Relaxed surfaces of LuRh2Cd2 (I4/mmm)

Miller indices refer to the conventional cell with roughly a = 3.3 Å, c = 16.7 Å. A slab's termination, or an adsorbate's site, needn't be the most stable one. Unless it was free, the lattice is the bulk crystal's, which may come from another functional.

A (001) slab (2 Cd, 1 Lu and 2 Rh atoms), relaxed in RPBE:
5
Lattice="3.3517 0 0 0 3.3517 0 0 0 21.7968" pbc="T T F"
Cd 0 0 7.65
Rh 1.676 1.676 9.225
Lu 0 0 10.898
Rh 1.676 1.676 12.572
Cd 0 0 14.147

A (001) slab with CO added as an adsorbate (1 C, 8 Cd, 4 Lu, 1 O and 8 Rh atoms), relaxed in RPBE with the first 12 atoms held:
22
Lattice="6.7033 0 0 0 6.7033 0 0 0 21.7968" pbc="T T F"
Cd 0 0 6.4
Cd 3.352 0 6.4
Cd 0 3.352 6.4
Cd 3.352 3.352 6.4
Rh 1.676 1.676 7.975
Rh 5.028 1.676 7.975
Rh 1.676 5.028 7.975
Rh 5.028 5.028 7.975
Lu 0 0 9.648
Lu 3.352 0 9.648
Lu 0 3.352 9.648
Lu 3.352 3.352 9.648
Rh 1.676 1.676 11.323
Rh 5.028 1.676 11.325
Rh 1.676 5.028 11.323
Rh 5.028 5.028 11.325
Cd 0.001 0 12.912
Cd 3.351 0 12.911
Cd 0.001 3.352 12.911
Cd 3.351 3.352 12.911
C 0.203 0 17.311
O 6.097 0 18.113

A (001) slab with CO added as an adsorbate (1 C, 8 Cd, 4 Lu, 1 O and 8 Rh atoms), relaxed in RPBE with the first 12 atoms held:
22
Lattice="6.7033 0 0 0 6.7033 0 0 0 21.7968" pbc="T T F"
Cd 0 0 6.4
Cd 3.352 0 6.4
Cd 0 3.352 6.4
Cd 3.352 3.352 6.4
Rh 1.676 1.676 7.975
Rh 5.028 1.676 7.975
Rh 1.676 5.028 7.975
Rh 5.028 5.028 7.975
Lu 0 0 9.648
Lu 3.352 0 9.648
Lu 0 3.352 9.648
Lu 3.352 3.352 9.648
Rh 5.028 5.028 11.159
Rh 5.028 1.676 11.285
Rh 1.676 5.029 11.285
Rh 1.676 1.676 11.982
Cd 3.512 3.514 12.898
Cd 6.543 3.514 12.9
Cd 3.514 6.543 12.9
Cd 6.542 6.543 12.9
C 1.675 1.673 13.866
O 1.676 1.672 15.052
